Relaxed surfaces of Au2Cd3 (P-3m1)

Miller indices refer to the conventional cell with roughly a = 4.7 Å, c = 5.7 Å. A slab's termination, or an adsorbate's site, needn't be the most stable one. Unless it was free, the lattice is the bulk crystal's, which may come from another functional.

A (01-11) slab (6 Au and 9 Cd atoms), relaxed in RPBE:
15
Lattice="4.7691 0 0 -2.3846 7.1374 0 0 0 23.2336" pbc="T T F"
Cd 2.385 4.196 7.721
Au 0 5.719 7.912
Cd 0 0.112 8.077
Au 2.385 1.526 8.682
Cd 0 3.096 9.197
Cd 0 6.432 10.746
Au 0 0.87 11.22
Cd 2.385 2.39 11.617
Au 0 3.91 12.014
Cd 2.385 5.485 12.487
Cd 0 1.684 14.036
Au 2.385 3.254 14.551
Cd 0 4.668 15.156
Au 2.385 6.198 15.322
Cd 2.385 0.584 15.513

A (01-11) slab with H added as an adsorbate (12 Au, 18 Cd and 1 H atoms), relaxed in RPBE with the first 18 atoms held:
31
Lattice="2.3846 7.1374 0 -9.5382 0 0 0 0 23.2336" pbc="T T F"
Cd -7.154 4.196 6.471
Cd -2.385 4.196 6.471
Au -4.769 5.719 6.662
Au 0 5.719 6.662
Cd -4.769 0.112 6.827
Cd 0 0.112 6.827
Au -7.154 1.526 7.432
Au -2.385 1.526 7.432
Cd -4.769 3.096 7.947
Cd 0 3.096 7.947
Cd -4.769 6.432 9.496
Cd 0 6.432 9.496
Au -4.769 0.87 9.97
Au 0 0.87 9.97
Cd -7.154 2.39 10.367
Cd -2.385 2.39 10.367
Au -4.769 3.91 10.764
Au 0 3.91 10.764
Cd -2.385 5.481 11.255
Cd -7.158 5.567 11.49
Cd 0.044 1.647 12.757
Cd -4.816 1.655 12.801
Au -2.353 3.214 13.292
Au -7.173 3.25 13.368
Cd -4.749 4.632 13.813
Cd 0.002 4.692 13.855
Au -2.415 6.19 14.079
Cd -2.371 0.567 14.274
Au -7.129 6.124 14.425
Cd -7.116 0.66 14.542
H -6.415 7.07 15.654

A (01-11) slab with H added as an adsorbate (12 Au, 18 Cd and 1 H atoms), relaxed in RPBE with the first 18 atoms held:
31
Lattice="2.3846 7.1374 0 -9.5382 0 0 0 0 23.2336" pbc="T T F"
Cd -7.154 4.196 6.471
Cd -2.385 4.196 6.471
Au -4.769 5.719 6.662
Au 0 5.719 6.662
Cd -4.769 0.112 6.827
Cd 0 0.112 6.827
Au -7.154 1.526 7.432
Au -2.385 1.526 7.432
Cd -4.769 3.096 7.947
Cd 0 3.096 7.947
Cd -4.769 6.432 9.496
Cd 0 6.432 9.496
Au -4.769 0.87 9.97
Au 0 0.87 9.97
Cd -7.154 2.39 10.367
Cd -2.385 2.39 10.367
Au -4.769 3.91 10.764
Au 0 3.91 10.764
Cd -7.151 5.521 11.271
Cd -2.383 5.513 11.272
Cd -4.721 1.76 12.76
Cd -0.023 1.771 12.766
Au -7.153 3.417 13.265
Au -2.374 3.373 13.344
Cd -4.744 4.862 13.736
Cd -0.008 4.876 13.757
Au -7.142 6.37 14.079
Au -2.377 6.365 14.087
Cd -2.376 0.752 14.415
Cd -7.15 0.69 14.486
H -7.114 2.745 14.83

A (01-11) slab (12 Au and 18 Cd atoms), relaxed in RPBE with the first 18 atoms held:
30
Lattice="2.3846 7.1374 0 -9.5382 0 0 0 0 23.2336" pbc="T T F"
Cd -7.154 4.196 6.471
Cd -2.385 4.196 6.471
Au -4.769 5.719 6.662
Au 0 5.719 6.662
Cd -4.769 0.112 6.827
Cd 0 0.112 6.827
Au -7.154 1.526 7.432
Au -2.385 1.526 7.432
Cd -4.769 3.096 7.947
Cd 0 3.096 7.947
Cd -4.769 6.432 9.496
Cd 0 6.432 9.496
Au -4.769 0.87 9.97
Au 0 0.87 9.97
Cd -7.154 2.39 10.367
Cd -2.385 2.39 10.367
Au -4.769 3.91 10.764
Au 0 3.91 10.764
Cd -7.153 5.491 11.245
Cd -2.384 5.49 11.243
Cd -4.795 1.693 12.802
Cd -0.025 1.693 12.801
Au -7.184 3.268 13.279
Au -2.415 3.267 13.282
Cd -4.796 4.675 13.87
Cd -0.027 4.674 13.867
Au -7.183 6.204 14.072
Au -2.414 6.204 14.072
Cd -7.184 0.604 14.297
Cd -2.414 0.602 14.294

A (01-11) slab with O added as an adsorbate (12 Au, 18 Cd and 1 O atoms), relaxed in RPBE with the first 18 atoms held:
31
Lattice="2.3846 7.1374 0 -9.5382 0 0 0 0 23.2336" pbc="T T F"
Cd -7.154 4.196 6.471
Cd -2.385 4.196 6.471
Au -4.769 5.719 6.662
Au 0 5.719 6.662
Cd -4.769 0.112 6.827
Cd 0 0.112 6.827
Au -7.154 1.526 7.432
Au -2.385 1.526 7.432
Cd -4.769 3.096 7.947
Cd 0 3.096 7.947
Cd -4.769 6.432 9.496
Cd 0 6.432 9.496
Au -4.769 0.87 9.97
Au 0 0.87 9.97
Cd -7.154 2.39 10.367
Cd -2.385 2.39 10.367
Au -4.769 3.91 10.764
Au 0 3.91 10.764
Cd -2.355 5.453 11.201
Cd -7.188 5.578 11.391
Cd -4.906 1.691 12.77
Cd -0.304 1.681 12.794
Au -7.483 3.322 13.193
Au -2.583 3.319 13.389
Cd -5.019 4.675 13.717
Au -2.625 6.208 13.934
Cd -7.326 0.684 14.16
Au -7.206 6.251 14.265
Cd -0.287 4.501 14.411
Cd -2.726 0.822 14.604
O 0.507 6.214 15.496

A (01-11) slab with O added as an adsorbate (12 Au, 18 Cd and 1 O atoms), relaxed in RPBE with the first 18 atoms held:
31
Lattice="2.3846 7.1374 0 -9.5382 0 0 0 0 23.2336" pbc="T T F"
Cd -7.154 4.196 6.471
Cd -2.385 4.196 6.471
Au -4.769 5.719 6.662
Au 0 5.719 6.662
Cd -4.769 0.112 6.827
Cd 0 0.112 6.827
Au -7.154 1.526 7.432
Au -2.385 1.526 7.432
Cd -4.769 3.096 7.947
Cd 0 3.096 7.947
Cd -4.769 6.432 9.496
Cd 0 6.432 9.496
Au -4.769 0.87 9.97
Au 0 0.87 9.97
Cd -7.154 2.39 10.367
Cd -2.385 2.39 10.367
Au -4.769 3.91 10.764
Au 0 3.91 10.764
Cd -7.157 5.492 11.279
Cd -2.382 5.531 11.342
Cd 0.037 1.747 12.709
Cd -4.829 1.662 12.791
Au -2.437 3.192 13.185
Au -7.128 3.274 13.303
Cd -4.66 4.739 13.839
Cd -0.141 4.701 13.824
Au -7.176 5.834 14.241
Au -2.395 6.367 14.262
Cd -7.24 0.709 14.583
Cd -2.354 0.702 14.625
O -0.054 0.828 14.793

A (01-11) slab with O2H added as an adsorbate (12 Au, 18 Cd, 1 H and 2 O atoms), relaxed in RPBE with the first 18 atoms held:
33
Lattice="2.3846 7.1374 0 -9.5382 0 0 0 0 23.2336" pbc="T T F"
Cd -7.154 4.196 6.471
Cd -2.385 4.196 6.471
Au -4.769 5.719 6.662
Au 0 5.719 6.662
Cd -4.769 0.112 6.827
Cd 0 0.112 6.827
Au -7.154 1.526 7.432
Au -2.385 1.526 7.432
Cd -4.769 3.096 7.947
Cd 0 3.096 7.947
Cd -4.769 6.432 9.496
Cd 0 6.432 9.496
Au -4.769 0.87 9.97
Au 0 0.87 9.97
Cd -7.154 2.39 10.367
Cd -2.385 2.39 10.367
Au -4.769 3.91 10.764
Au 0 3.91 10.764
Cd -2.362 5.446 11.206
Cd -7.172 5.48 11.191
Cd -4.719 1.719 12.79
Cd -0.164 1.731 12.793
Au -7.319 3.354 13.261
Au -2.397 3.356 13.53
Cd -4.861 4.678 13.822
Au -7.204 6.251 13.943
Au -2.472 6.253 13.931
Cd -7.217 0.69 14.196
Cd -0.047 4.627 14.465
Cd -2.429 0.765 14.652
O 0.058 6.256 16.19
H -1.632 6.028 17.109
O -0.763 6.345 17.424
